Relaxed point defects in LaSbOSe2 (P21/m)

Each is one defect in a periodic cell, named by the atoms that it adds and removes. Nearby atoms may have rearranged, and its site needn't be the most stable one. Unless it was free, the lattice is the bulk crystal's, which may come from another functional.

One interstitial Sb atom (La16O16Sb17Se32, charge +5), relaxed in r2SCAN+rVV10:
81
Lattice="8.2938 -8.136 -0.0058 8.2938 8.136 -0.0058 -0.267 0 14.4751" pbc="T T T"
O 9.325 -1.018 -0.006
O 9.306 7.114 -0.007
La 9.322 -7.104 1.145
La 9.313 -3.077 1.145
La 9.313 1.038 1.147
La 13.46 1.029 1.055
La 5.165 5.069 1.058
La 9.32 5.063 1.146
La 5.169 -3.054 1.157
La 5.168 1.013 1.158
Se 3.067 -1.023 2.732
Se 7.285 -1.024 2.729
Se 11.423 3.046 2.704
Se 3.124 3.054 2.7
Se 7.234 -5.123 2.756
Se 11.423 -1.019 2.772
Se 15.405 -1.017 2.835
Se 7.227 3.078 2.775
Sb 13.378 -1.02 4.301
Sb 7.25 -5.14 5.245
Sb 3.256 -1.035 5.228
Sb 7.296 -1.026 5.217
Sb 3.187 2.908 5.181
Sb 11.483 3.171 5.187
Sb 7.236 3.101 5.266
Se 5.039 -2.991 5.639
Se 5.015 0.971 5.636
Se 9.155 -7.067 5.739
Se 9.207 -2.979 5.714
Se 9.227 0.958 5.667
Se 13.397 1.325 5.696
Se 5.067 4.785 5.707
Se 9.161 5.05 5.723
Sb 7.646 7.113 6.134
Sb 10.876 -1.012 6.229
Se 11.404 3.078 8.747
Se 7.22 -5.163 8.783
Se 3.099 -1.034 8.78
Se 7.225 -1.025 8.783
Se 3.095 2.994 8.757
Se 7.223 3.091 8.778
Se 7.376 7.099 8.816
Se 11.289 -1.046 8.853
Sb 9.128 -7.019 9.217
Sb 8.914 -3.061 9.205
Sb 4.872 -2.997 9.172
Sb 4.863 0.977 9.177
Sb 8.925 1.04 9.199
Sb 13.198 1.176 9.176
Sb 4.898 4.922 9.171
Sb 9.138 4.99 9.209
Se 13.188 -3.031 11.649
Se 9.039 -7.137 11.712
Se 4.901 -3.044 11.69
Se 9.046 -3.047 11.708
Se 4.897 1.004 11.694
Se 9.047 1.002 11.703
Se 13.191 0.991 11.659
Se 9.038 5.092 11.705
La 6.981 -5.071 13.178
La 11.12 -5.108 13.172
La 2.84 -1.022 13.22
La 6.976 -1.02 13.218
La 11.094 -1.018 13.2
La 15.288 -1.02 13.2
La 6.98 3.029 13.179
La 11.121 3.065 13.172
O 13.192 -1.019 14.339
O 6.983 -7.113 14.418
O 4.904 -5.072 14.387
O 9.049 -5.093 14.419
O 11.111 -3.071 14.405
O 4.909 -1.02 14.438
O 2.823 1.014 14.449
O 11.11 1.032 14.408
O 4.904 3.033 14.386
O 9.048 3.053 14.42
O 6.982 5.071 14.416
O 11.115 5.079 14.444
O 6.985 -3.06 14.457
O 6.984 1.02 14.459

One interstitial Sb atom (La16O16Sb17Se32, charge +3), loosely relaxed in r2SCAN+rVV10:
81
Lattice="8.2938 -8.136 -0.0058 8.2938 8.136 -0.0058 -0.267 0 14.4751" pbc="T T T"
O 3.122 -3.052 0.024
O 7.255 -3.052 -0.001
O 11.398 -3.051 0.003
O 3.112 1.015 0.006
O 11.405 1.016 -0.001
O 7.251 5.084 0.001
La 5.191 -3.051 1.227
La 9.314 -3.05 1.21
La 13.455 -3.05 1.201
La 1.037 1.025 1.208
La 5.178 1.003 1.211
La 9.33 1.01 1.203
La 13.471 1.032 1.205
La 9.348 5.085 1.195
Se 7.251 -5.086 2.736
Se 7.251 -1.013 2.741
Se 11.371 -0.982 2.698
Se 3.08 3.027 2.697
Se 7.246 3.037 2.661
Se 11.387 3.058 2.746
Se 7.256 7.141 2.652
Se 3.09 -1.025 2.756
Sb 15.647 -0.827 5.12
Sb 7.325 2.843 5.133
Sb 11.388 -0.963 5.215
Sb 3.11 2.995 5.21
Sb 7.283 -5.038 5.257
Se 13.089 -3.029 5.3
Sb 7.274 -1.09 5.262
Sb 3.204 -1.032 5.27
Sb 11.486 3.045 5.263
Se 9.072 -7.042 5.633
Se 9.059 -3.033 5.629
Se 9.057 0.973 5.65
Se 13.234 0.993 5.622
Se 4.958 1.096 5.637
Se 9.093 5.135 5.557
Se 4.927 -3.038 5.655
Sb 6.766 5.056 7.304
Se 7.245 -5.109 8.809
Se 3.118 -1.076 8.845
Se 7.239 -1.031 8.809
Se 11.369 -0.986 8.781
Se 3.082 2.991 8.798
Se 11.414 3.072 8.819
Se 7.294 2.993 9.095
Se 7.325 7.129 9.073
Sb 9.063 -7.031 9.188
Sb 4.914 -3.047 9.203
Sb 8.957 -3.044 9.184
Sb 9.061 0.934 9.186
Sb 4.904 1 9.231
Sb 13.196 1.051 9.209
Sb 12.859 -3.05 9.338
Sb 9.318 5.097 9.405
Se 9.083 -7.116 11.704
Se 4.925 -3.058 11.725
Se 9.08 -3.056 11.703
Se 4.917 1.025 11.738
Se 9.089 1.005 11.703
Se 13.212 1.001 11.72
Se 13.207 -3.06 11.788
Se 9.134 5.086 11.86
La 6.995 -5.079 13.245
La 6.995 -1.027 13.246
La 11.126 -5.09 13.263
La 2.866 -1.015 13.27
La 11.127 -1.014 13.26
La 15.289 -1 13.262
La 6.996 3.032 13.268
La 11.16 3.046 13.265
O 6.988 -7.115 14.467
O 4.926 -5.083 14.464
O 9.061 -5.083 14.452
O 0.775 -1.013 14.461
O 4.926 -1.02 14.466
O 9.061 -1.018 14.451
O 13.211 -1.016 14.455
O 6.988 1.011 14.468
O 9.068 3.047 14.456
O 4.918 3.051 14.463

One interstitial Sb atom (La16O16Sb17Se32, charge +4, atomic moments summing to 0.7 μB), relaxed in r2SCAN+rVV10:
81
Lattice="8.2938 -8.136 -0.0058 8.2938 8.136 -0.0058 -0.267 0 14.4751" pbc="T T T"
La 13.464 1.029 1.064
La 5.171 5.067 1.071
La 9.321 5.067 1.15
La 5.172 -3.053 1.166
La 9.321 -3.078 1.153
La 1.028 1.026 1.154
La 5.173 1.012 1.166
La 9.319 1.036 1.154
Se 7.233 -5.127 2.74
Se 3.067 -1.024 2.715
Se 7.304 -1.028 2.74
Se 11.419 3.046 2.702
Se 3.121 3.053 2.698
Se 7.23 3.083 2.747
Se 11.408 -1.019 2.753
Se 15.452 -1.018 2.803
Sb 13.392 -1.015 4.284
Sb 7.25 -5.135 5.238
Sb 3.213 -1.028 5.225
Sb 7.31 -1.026 5.242
Sb 3.182 2.896 5.192
Sb 7.226 3.095 5.248
Sb 11.479 3.192 5.198
Se 4.992 -2.965 5.623
Se 4.983 0.948 5.617
Se 9.094 -7.07 5.738
Se 9.225 -2.932 5.738
Se 9.231 0.917 5.706
Se 13.416 1.414 5.707
Se 5.104 4.7 5.707
Se 9.108 5.04 5.721
Sb 7.593 7.105 6.097
Sb 10.925 -1 6.194
Se 7.22 -5.156 8.797
Se 3.097 -1.034 8.787
Se 7.222 -1.028 8.802
Se 3.09 2.995 8.765
Se 7.227 3.085 8.785
Se 11.398 3.078 8.764
Se 7.357 7.097 8.822
Se 11.299 -1.045 8.87
Sb 9.109 -7.027 9.21
Sb 8.923 -3.056 9.205
Sb 4.868 -3 9.168
Sb 4.858 0.982 9.169
Sb 8.931 1.036 9.198
Sb 13.189 1.167 9.176
Sb 4.887 4.935 9.167
Sb 9.122 5 9.203
Se 9.042 -7.139 11.71
Se 4.909 -3.044 11.689
Se 9.055 -3.05 11.712
Se 13.191 -3.032 11.652
Se 4.906 1.005 11.689
Se 9.054 1.004 11.706
Se 13.196 0.993 11.666
Se 9.04 5.093 11.704
La 6.985 -5.07 13.183
La 11.125 -5.109 13.178
La 2.844 -1.022 13.221
La 6.981 -1.022 13.223
La 11.099 -1.02 13.206
La 15.289 -1.02 13.201
La 6.985 3.027 13.183
La 11.125 3.067 13.177
O 13.196 -1.02 14.345
O 6.984 -7.111 14.411
O 4.908 -5.071 14.389
O 9.054 -5.094 14.417
O 11.117 -3.073 14.406
O 4.913 -1.02 14.439
O 2.828 1.013 14.447
O 11.115 1.033 14.406
O 4.909 3.031 14.388
O 9.052 3.052 14.418
O 6.984 5.069 14.41
O 11.12 5.08 14.441
O 6.987 -3.059 14.46
O 9.06 -1.019 14.463
O 6.987 1.018 14.459
O 9.045 7.114 14.452

One interstitial Sb atom (La16O16Sb17Se32, charge +2, atomic moments summing to 0.6 μB), loosely relaxed in r2SCAN+rVV10:
81
Lattice="8.2938 -8.136 -0.0058 8.2938 8.136 -0.0058 -0.267 0 14.4751" pbc="T T T"
O 3.134 -3.052 0.006
O 11.41 -3.05 0.003
O 3.126 1.014 -0.001
O 11.418 1.018 -0.009
La 5.206 -3.051 1.217
La 9.336 -3.049 1.215
La 1.051 1.02 1.199
La 5.2 1.009 1.201
La 9.345 1.014 1.197
La 13.491 1.025 1.19
La 5.194 5.085 1.186
La 9.351 5.084 1.183
Se 7.27 -5.092 2.72
Se 3.126 -1.009 2.713
Se 7.269 -1.011 2.72
Se 11.412 -0.999 2.697
Se 3.119 3.044 2.701
Se 7.263 3.042 2.668
Se 11.421 3.048 2.709
Se 7.264 7.135 2.659
Sb 7.307 -5.067 5.249
Sb 3.208 -1.023 5.237
Sb 7.306 -1.049 5.249
Sb 11.439 -0.993 5.219
Sb 3.153 3.018 5.224
Sb 7.373 2.977 5.169
Sb 11.502 3.037 5.233
Sb 7.393 7.183 5.157
Se 9.156 5.106 5.436
Se 13.163 -3.032 5.47
Se 9.077 -7.078 5.613
Se 4.934 -3.036 5.625
Se 9.06 -3.031 5.615
Se 9.075 1.01 5.621
Se 13.24 0.995 5.617
Se 4.946 1.072 5.624
Sb 6.88 5.149 7.792
Se 7.189 -5.075 8.814
Se 2.961 -1.124 8.819
Se 7.166 -1.085 8.811
Se 11.275 -0.876 8.806
Se 3.014 2.882 8.803
Se 11.22 3.09 8.811
Sb 9.008 -7.067 9.198
Sb 8.942 -3.051 9.164
Sb 4.918 -3.045 9.171
Sb 4.921 1.017 9.222
Sb 9.027 0.967 9.175
Sb 13.21 1.009 9.206
Se 7.009 2.833 9.236
Sb 12.703 -3.057 9.331
Sb 9.502 5.056 9.292
Se 15.28 -0.806 9.361
Se 9.118 -7.081 11.716
Se 9.083 -3.05 11.69
Se 4.942 -3.049 11.689
Se 4.905 0.997 11.737
Se 9.107 0.988 11.697
Se 13.194 1.04 11.724
Se 13.191 -3.068 11.777
Se 9.152 5.083 11.756
La 7.011 -5.076 13.244
La 7.012 -1.026 13.243
La 15.304 -0.998 13.221
La 7.011 3.028 13.231
La 11.143 -5.087 13.262
La 2.877 -1.017 13.26
La 11.142 -1.015 13.257
La 11.168 3.049 13.252
O 4.941 -5.081 14.448
O 0.786 -1.017 14.437
O 4.942 -1.021 14.449
O 9.076 -1.019 14.449
O 13.233 -1.016 14.435
O 4.94 3.049 14.446
O 9.08 3.049 14.433
O 7.006 5.084 14.428
O 7.006 -7.12 14.451
O 9.075 -5.082 14.452
O 7.005 -3.051 14.467
O 7.007 1.015 14.453

O in place of one La atom (La15O17Sb16Se32, charge +1), loosely relaxed in r2SCAN+rVV10:
80
Lattice="8.2938 -8.136 -0.0058 8.2938 8.136 -0.0058 -0.267 0 14.4751" pbc="T T T"
O 11.418 -3.018 0.025
O 5.175 -1.027 -0.001
O 13.415 -1.044 -0.006
O 5.197 3.095 0.006
O 13.409 3.11 0.042
O 7.198 5.075 0.026
O 11.389 5.09 0.017
O 7.178 -3.029 0.084
La 9.331 -3.072 1.128
La 13.434 1.002 1.13
O 9.106 -6.789 1.186
La 5.112 -3.008 1.178
La 13.458 -3.044 1.191
La 5.142 1.044 1.168
La 9.298 1.021 1.169
La 9.281 5.126 1.169
Se 11.378 -1.037 2.746
Se 1.187 0.902 2.694
Se 7.223 3.073 2.748
Se 11.408 3.074 2.725
Se 7.219 -1.08 2.753
Se 2.975 -0.911 2.821
Se 15.643 -0.824 2.845
Se 2.978 2.965 2.892
Sb 11.403 3.04 5.241
Sb 7.285 -0.994 5.27
Sb 11.447 -0.984 5.261
Sb 7.31 3.058 5.262
Sb 7.264 7.105 5.425
Se 4.88 -2.987 5.484
Sb 3.166 -1.002 5.523
Sb 3.194 3.084 5.464
Se 8.987 -3.099 5.605
Se 13.219 -2.984 5.607
Se 4.921 1.041 5.648
Se 9.054 1.055 5.592
Se 13.175 1.06 5.561
Se 9.036 5.137 5.625
Se 9.009 -7.052 5.858
Sb 7.307 -5.063 6.102
Se 11.371 -1.053 8.75
Se 7.282 -5.072 8.796
Se 3.096 -0.992 8.763
Se 7.258 -0.964 8.753
Se 7.221 3.04 8.776
Se 3.109 3.05 8.833
Se 11.392 3.083 8.753
Se 7.247 7.101 8.824
Sb 9.093 -2.853 9.147
Sb 4.825 -3.017 9.188
Sb 13.153 -3.04 9.192
Sb 0.786 0.917 9.218
Sb 13.074 1.028 9.153
Sb 4.9 1.082 9.182
Sb 8.993 1.071 9.179
Sb 8.987 5.069 9.166
Se 9.018 -3.033 11.63
Se 13.175 1.054 11.648
Se 9.007 -7.082 11.708
Se 4.886 -3.035 11.698
Se 13.187 -3.03 11.707
Se 4.907 1.02 11.688
Se 9.034 1.023 11.7
Se 9.047 5.094 11.675
La 11.093 -5.105 13.248
La 11.126 -1.029 13.224
La 6.957 3.077 13.238
La 11.109 3.084 13.242
La 6.968 -5.091 13.261
La 6.947 -1.024 13.254
La 15.297 -0.972 13.264
La 2.752 -0.945 13.297
O 9.032 -4.739 14.138
O 14.942 1.041 14.244
O 3.04 1.049 14.348
O 9.023 6.928 14.32
O 9.042 -1.025 14.429
O 11.101 1.019 14.436
O 9.037 3.055 14.438
O 6.973 1.02 14.454

O in place of one La atom (La15O17Sb16Se32, charge +3), loosely relaxed in r2SCAN+rVV10:
80
Lattice="8.2938 -8.136 -0.0058 8.2938 8.136 -0.0058 -0.267 0 14.4751" pbc="T T T"
O 11.376 -3.117 0.035
O 3.107 -3.037 0.045
O 5.242 -1.072 0.03
O 9.319 -1.066 -0.007
O 13.384 -1.072 0.041
O 7.272 1.004 0.005
O 9.317 3.087 0.022
O 7.251 -3.135 0.09
O 5.254 3.106 0.06
O 13.361 3.093 0.052
O 7.217 5.141 0.119
La 9.325 -3.041 1.139
La 5.118 -3.025 1.243
La 13.451 -3.046 1.213
La 5.207 0.982 1.231
La 9.302 1.026 1.217
La 13.343 0.998 1.2
La 9.348 5.185 1.219
Se 7.307 -1.137 2.774
Se 11.361 -1.094 2.76
Se 3.115 -0.976 2.768
Se 7.211 3.117 2.776
Se 11.393 3.05 2.767
Se 8.4 -5.984 3.01
Se 10.718 -5.47 2.959
Se 16.083 -0.138 2.959
Sb 3.281 -1.106 5.237
Sb 7.313 -1.026 5.3
Sb 11.435 -1.023 5.288
Sb 7.32 3.033 5.299
Sb 11.469 2.991 5.28
Se 13.173 -3.091 5.474
Se 5.016 -3.159 5.581
Se 9.059 1.013 5.609
Se 13.207 0.978 5.561
Se 4.943 1.072 5.576
Se 9.095 5.148 5.559
Sb 7.386 7.127 5.585
Se 9.031 -3.088 5.696
Sb 3.168 3.026 5.656
Sb 7.313 -5.061 5.937
Se 9.109 -7.16 6.218
Se 7.211 -5.094 8.761
Se 11.352 -1.116 8.782
Se 7.251 -1.018 8.793
Se 3.103 2.984 8.836
Se 7.234 3.02 8.785
Se 11.347 3.073 8.79
Se 7.172 7.033 8.79
Se 3.059 -0.994 8.862
Sb 8.859 -7.2 8.997
Sb 13.13 -3.095 9.195
Sb 4.774 -3.003 9.19
Sb 9.064 -2.915 9.208
Sb 4.906 0.992 9.182
Sb 8.975 1.037 9.199
Sb 13.027 1.009 9.154
Sb 9.017 5.02 9.192
Se 9.211 -6.927 11.661
Se 9.035 -3.114 11.705
Se 4.868 -3.041 11.712
Se 13.248 -3.02 11.708
Se 5.015 1.001 11.689
Se 9.04 1.008 11.724
Se 13.166 0.999 11.661
Se 9.029 5.141 11.696
La 11.121 -1.045 13.235
La 3.045 2.988 13.206
La 6.774 -5.141 13.256
La 2.81 -0.95 13.321
La 6.969 -1.048 13.262
La 15.312 -0.943 13.346
La 7.021 3.095 13.3
La 11.076 3.09 13.256
O 8.94 -6.407 13.633
O 9.075 -5.029 14.091
O 3.192 1.053 14.343
O 9.058 6.977 14.334
O 11.066 0.999 14.444
O 14.874 1.039 14.389

O in place of one La atom (La15O17Sb16Se32, charge -1), loosely relaxed in r2SCAN+rVV10:
80
Lattice="8.2938 -8.136 -0.0058 8.2938 8.136 -0.0058 -0.267 0 14.4751" pbc="T T T"
O 11.409 -3.057 0.008
O 7.2 -3.038 0.029
O 5.173 -1.053 0
O 7.242 1.006 0.013
O 5.2 3.067 0.002
O 9.308 3.05 0.034
O 7.258 5.081 0.039
O 11.295 5.131 0.048
O 9.115 7.169 0.264
La 9.307 -3.151 1.198
La 5.17 -3.059 1.248
La 5.127 1.012 1.226
La 9.307 0.973 1.208
La 13.441 1.051 1.15
La 5.141 5.049 1.204
La 9.308 5 1.323
O 0.601 -0.209 1.536
Se 7.402 7.298 2.595
Se 7.269 -5.146 2.682
Se 7.276 -1.027 2.738
Se 11.448 -1.021 2.718
Se 3.088 3.005 2.705
Se 3.207 -1.066 2.793
Se 7.251 3.043 2.772
Se 11.392 3.021 2.767
Sb 7.364 -5.073 5.176
Sb 11.545 -1.028 5.249
Sb 3.296 3.089 5.189
Sb 3.328 -1.026 5.269
Sb 7.379 -1.038 5.263
Sb 7.386 3.02 5.306
Sb 11.559 3.017 5.301
Sb 7.608 7.18 5.323
Se 13.339 -2.987 5.533
Se 9.133 -3.035 5.575
Se 9.128 1.019 5.63
Se 13.309 1.014 5.561
Se 5.047 1.093 5.642
Se 9.205 5.116 5.612
Se 9.209 -7.056 5.653
Se 5.025 -3.095 5.696
Se 7.293 7.113 8.699
Se 7.257 -5.11 8.816
Se 3.13 -1.025 8.828
Se 7.261 -1.011 8.799
Se 11.397 -1.045 8.767
Se 3.121 3.031 8.813
Se 7.284 3.057 8.832
Se 11.402 3.062 8.806
Sb 13.121 1.036 9.147
Sb 9.015 -7.088 9.195
Sb 13.133 -3.052 9.158
Sb 4.861 -3.029 9.216
Sb 8.997 -3.033 9.151
Sb 4.875 1.027 9.184
Sb 9.007 1.031 9.193
Sb 9.021 5.115 9.221
Se 9.011 -7.173 11.724
Se 13.181 -3.069 11.694
Se 4.867 -3.032 11.749
Se 9.04 -3.048 11.671
Se 4.911 1.006 11.71
Se 9.036 1.03 11.727
Se 13.139 1.025 11.664
Se 9.007 5.151 11.765
La 11.087 -1.051 13.243
La 15.137 -0.976 13.236
La 6.996 -5.111 13.268
La 11.058 -5.137 13.281
La 2.844 -0.951 13.336
La 6.967 -1.045 13.273
La 6.959 3.055 13.282
La 11.092 3.084 13.261
O 14.962 1.004 14.245
O 9.028 -4.896 14.269
O 13.133 -1.064 14.449
O 3.024 0.995 14.355
O 11.086 1.018 14.442
O 9.043 -1.044 14.46
O 13.112 3.108 14.456

O in place of one La atom (La15O17Sb16Se32, charge -3), loosely relaxed in r2SCAN+rVV10:
80
Lattice="8.2938 -8.136 -0.0058 8.2938 8.136 -0.0058 -0.267 0 14.4751" pbc="T T T"
O 9.331 3.053 0.043
O 5.169 -5.063 0.074
O 9.329 -4.858 0.053
O 7.236 -3.013 0.106
O 11.413 -3.008 0.114
O 5.215 -1.048 0.085
O 9.328 -0.99 0.08
O 13.442 -1.047 0.087
O 7.251 1.027 0.077
O 11.401 1.031 0.077
O 5.197 3.07 0.079
O 7.212 5.037 0.109
O 11.44 5.042 0.103
La 5.2 -3.065 1.312
La 9.321 -3.078 1.338
La 5.107 1.024 1.261
La 9.325 1.035 1.274
La 13.545 1.029 1.255
La 5.15 5.069 1.319
La 9.327 5.139 1.268
Se 7.278 7.141 2.724
Se 7.263 -5.1 2.793
Se 3.082 -0.981 2.761
Se 7.243 -0.985 2.829
Se 11.405 -0.99 2.831
Se 3.067 3.004 2.787
Se 7.242 3.037 2.806
Se 11.399 3.041 2.817
Sb 3.168 -1.032 5.241
Sb 7.3 7.099 5.207
Sb 7.299 -5.081 5.274
Sb 7.321 -1.021 5.346
Sb 11.474 -1.025 5.348
Sb 3.166 3.045 5.264
Sb 7.317 3.042 5.323
Sb 11.472 3.047 5.336
Se 9.06 -7.104 5.63
Se 9.067 5.1 5.614
Se 4.93 -3.049 5.682
Se 9.066 -3.03 5.687
Se 13.224 -3.024 5.672
Se 4.913 1.031 5.656
Se 9.064 1.035 5.696
Se 13.229 1.039 5.681
Se 7.254 6.976 8.715
Sb 8.986 -7.232 8.849
Se 3.15 -1.107 8.827
Se 7.279 -1.056 8.865
Se 11.403 -1.093 8.881
Se 3.084 2.967 8.906
Se 7.266 2.977 8.856
Se 11.435 2.994 8.877
Se 7.286 -5.193 8.974
Sb 4.859 0.974 9.229
Sb 9.032 5.01 9.167
Sb 4.884 -3.091 9.258
Sb 9.027 -3.062 9.29
Sb 13.116 -3.112 9.26
Sb 9.017 0.993 9.269
Sb 13.167 0.977 9.251
Se 0.742 0.53 11.467
Se 4.908 0.988 11.744
Se 9.046 5.096 11.687
Se 4.942 -3.082 11.778
Se 13.182 -3.075 11.78
Se 9.073 -2.855 11.777
Se 13.212 0.985 11.76
Se 9.062 1.054 11.79
O 9.089 -5.903 11.971
La 11.168 3.063 13.349
La 7.132 -5.129 13.359
La 11.005 -5.126 13.364
La 2.836 -1.021 13.379
La 6.982 -1.027 13.368
La 11.142 -1.026 13.373
La 15.286 -1.027 13.382
La 6.956 3.058 13.354
O 9.064 6.874 14.328
O 3.029 0.992 14.372
O 15.087 0.997 14.358

O in place of one La atom (La15O17Sb16Se32, charge +2, atomic moments summing to 0.8 μB), loosely relaxed in r2SCAN+rVV10:
80
Lattice="8.2938 -8.136 -0.0058 8.2938 8.136 -0.0058 -0.267 0 14.4751" pbc="T T T"
O 3.1 -3.039 0.028
O 5.225 -1.062 0.017
O 13.367 -1.06 0.04
O 9.305 -1.008 -0.007
O 7.246 1.024 0.005
O 9.302 3.1 0.003
O 7.238 -3.069 0.113
O 11.361 -3.059 0.055
O 5.196 3.11 0.061
O 13.379 3.105 0.052
O 7.19 5.128 0.114
La 5.111 -3.007 1.237
La 13.422 -3.036 1.21
La 9.308 -2.925 1.219
La 5.18 0.987 1.229
La 13.345 1.013 1.183
La 9.29 1.067 1.208
La 9.334 5.191 1.203
Se 3.1 -0.977 2.743
Se 7.263 -1.087 2.798
Se 11.373 -1.042 2.776
Se 7.196 3.128 2.765
Se 11.398 3.055 2.763
Se 8.369 -6.008 2.924
Se 10.696 -5.461 2.902
Se 16.059 -0.151 2.856
Sb 3.269 -1.117 5.218
Sb 7.319 -1.036 5.328
Sb 11.446 -1.032 5.311
Sb 7.326 3.035 5.288
Sb 11.491 3 5.281
Se 13.148 -3.126 5.44
Se 4.947 1.051 5.532
Se 9.106 5.138 5.516
Sb 7.429 7.16 5.523
Se 5.011 -3.145 5.568
Se 9.059 1.01 5.61
Se 13.222 0.972 5.565
Sb 3.136 2.981 5.586
Se 9.051 -3.108 5.681
Sb 7.401 -5.158 5.958
Se 0.864 0.942 6.067
Se 7.294 -5.143 8.758
Se 11.381 -1.111 8.789
Se 3.111 -1.038 8.803
Se 7.279 -1.047 8.823
Se 3.116 2.964 8.818
Se 7.246 3.001 8.765
Se 11.394 3.034 8.78
Se 7.234 7.025 8.762
Sb 0.769 0.905 9.128
Sb 13.156 -3.084 9.195
Sb 4.826 -3.046 9.193
Sb 9.077 -2.968 9.222
Sb 4.911 0.984 9.174
Sb 9.002 1.032 9.197
Sb 13.077 0.992 9.162
Sb 9.016 5.019 9.162
Se 9.01 -7.097 11.648
Se 4.894 -3.062 11.717
Se 9.023 -3.125 11.738
Se 13.207 -3.044 11.715
Se 4.955 1.01 11.687
Se 9.026 1.02 11.724
Se 13.16 1.011 11.673
Se 9.014 5.115 11.674
La 11.109 -1.033 13.234
La 11.083 3.098 13.243
La 6.843 -5.138 13.306
La 2.786 -0.958 13.295
La 6.949 -1.033 13.26
La 15.286 -0.954 13.324
La 2.922 2.975 13.262
La 6.978 3.099 13.298
O 9.007 -6.238 13.908
O 3.179 1.02 14.338
O 9.041 6.965 14.315
O 9.057 -4.906 14.415
O 11.062 1.025 14.439
O 14.875 1.024 14.365

O in place of one La atom (La15O17Sb16Se32, charge -2, atomic moments summing to 0.7 μB), loosely relaxed in r2SCAN+rVV10:
80
Lattice="8.2938 -8.136 -0.0058 8.2938 8.136 -0.0058 -0.267 0 14.4751" pbc="T T T"
O 9.329 -4.859 0.03
O 9.333 3.059 0.045
O 5.172 -5.058 0.083
O 3.15 -3.088 0.119
O 7.235 -3.017 0.114
O 11.413 -3.01 0.111
O 5.213 -1.051 0.102
O 9.329 -0.991 0.076
O 13.446 -1.049 0.086
O 7.249 1.028 0.082
O 11.405 1.03 0.073
O 5.198 3.075 0.08
O 7.215 5.047 0.11
La 5.198 -3.063 1.326
La 9.325 -3.075 1.333
La 5.107 1.027 1.267
La 9.326 1.036 1.274
La 13.545 1.026 1.253
La 5.154 5.07 1.32
La 9.329 5.146 1.265
Se 7.296 7.161 2.743
Se 7.289 -5.117 2.814
Se 3.053 -0.959 2.797
Se 7.246 -0.988 2.832
Se 11.408 -0.994 2.828
Se 3.053 2.993 2.791
Se 7.251 3.047 2.806
Se 11.402 3.04 2.818
Sb 7.283 7.07 5.227
Sb 7.267 -5.051 5.297
Sb 3.188 -1.03 5.275
Sb 11.467 -1.02 5.347
Sb 7.321 3.036 5.324
Sb 11.466 3.03 5.337
Sb 3.186 3.053 5.269
Sb 7.324 -1.012 5.352
Se 9.051 -7.122 5.631
Se 9.07 5.096 5.633
Se 4.933 -3.065 5.687
Se 9.064 -3.035 5.683
Se 13.23 -3.017 5.68
Se 4.92 1.034 5.672
Se 9.072 1.038 5.697
Se 13.229 1.026 5.691
Sb 8.937 -7.212 8.723
Se 7.238 6.97 8.702
Se 7.29 -5.182 8.943
Se 3.121 -1.091 8.885
Se 11.401 -1.097 8.882
Se 7.282 -1.049 8.865
Se 3.07 2.94 8.899
Se 7.253 2.969 8.853
Se 11.433 3.011 8.88
Sb 4.865 0.978 9.241
Sb 13.161 0.98 9.242
Sb 9.026 4.997 9.167
Sb 4.874 -3.079 9.253
Sb 13.105 -3.114 9.26
Sb 9.041 -3.039 9.271
Sb 9.014 0.998 9.271
Se 0.798 0.512 11.379
Se 13.242 0.992 11.749
Se 9.05 5.094 11.689
Se 4.939 -3.079 11.774
Se 13.181 -3.072 11.775
Se 9.069 -2.883 11.769
Se 4.908 0.997 11.755
Se 9.058 1.048 11.793
O 9.078 -5.968 11.952
La 7.114 -5.118 13.369
La 11.018 -5.121 13.375
La 2.848 -1.024 13.384
La 6.981 -1.025 13.373
La 11.143 -1.025 13.368
La 15.287 -1.027 13.381
La 6.959 3.059 13.356
La 11.168 3.065 13.353
O 9.066 6.884 14.312
O 3.032 0.994 14.37
O 15.09 0.998 14.352

O in place of one Sb atom (La16O17Sb15Se32, charge +1), loosely relaxed in r2SCAN+rVV10:
80
Lattice="8.2938 -8.136 -0.0058 8.2938 8.136 -0.0058 -0.267 0 14.4751" pbc="T T T"
O 5.173 -5.069 0.004
O 7.25 -3.033 0.018
O 7.253 1.02 -0.004
O 11.403 1.025 0.004
La 5.17 -3.031 1.233
La 9.333 -3.047 1.213
La 1.034 1.03 1.201
La 5.168 1.028 1.196
La 9.327 1.023 1.225
La 13.48 1.024 1.219
La 5.188 5.089 1.216
La 9.324 5.109 1.194
Se 3.102 -0.996 2.719
Se 7.259 -1.009 2.731
Se 11.411 -1.017 2.717
Se 3.117 3.055 2.73
Se 7.261 3.056 2.719
Se 11.397 3.06 2.722
Se 7.266 7.134 2.736
Se 7.26 -5.083 2.762
Sb 11.475 -1.033 5.25
Sb 7.351 -5.121 5.301
Sb 3.17 -1.026 5.262
Sb 7.325 -1.036 5.268
Sb 3.176 3.031 5.275
Sb 7.33 3.04 5.255
Sb 11.48 3.042 5.256
Sb 7.342 7.116 5.28
Se 4.912 -3.028 5.597
Se 9.07 -3.046 5.642
Se 13.215 -3.044 5.607
Se 4.921 1.026 5.608
Se 9.068 1.029 5.611
Se 13.207 1.02 5.624
Se 9.075 5.096 5.607
Se 9.071 -7.119 5.755
Se 3.089 -1.13 8.805
Se 7.336 -1.061 8.826
Se 11.445 -1.069 8.773
Se 7.295 2.931 8.794
Se 3.235 3.042 8.757
Se 11.432 3.015 8.796
Se 7.138 6.862 8.818
Se 7.406 -5.331 9.119
Sb 4.875 -3.065 9.187
Sb 9.083 -3.091 9.226
Sb 13.253 -2.98 9.166
Sb 4.843 1.003 9.169
Sb 9.044 0.979 9.2
Sb 13.199 1.033 9.192
Sb 8.986 5.078 9.193
O 8.489 -6.719 9.707
Se 8.908 -6.967 11.513
Se 4.914 -3.041 11.721
Se 9.104 -3.003 11.743
Se 13.251 -3.05 11.685
Se 4.912 1.016 11.697
Se 9.068 1.01 11.72
Se 13.178 1.015 11.72
Se 9.062 5.071 11.717
La 11.134 -5.065 13.217
La 2.848 -1.017 13.213
La 15.274 -0.996 13.22
La 6.996 3.054 13.249
La 6.971 -5.06 13.257
La 6.99 -1.011 13.258
La 11.143 -1.003 13.261
La 11.137 3.059 13.258
O 9.065 -5.078 14.434
O 0.768 -0.983 14.397
O 4.9 -1.007 14.443
O 13.218 -1.011 14.449
O 2.821 1.027 14.408
O 4.913 3.059 14.436
O 6.987 -7.104 14.466
O 11.146 -3.05 14.46
O 2.837 -3.025 14.463
O 9.067 -1.01 14.462
O 9.063 3.06 14.458
O 6.99 5.097 14.458
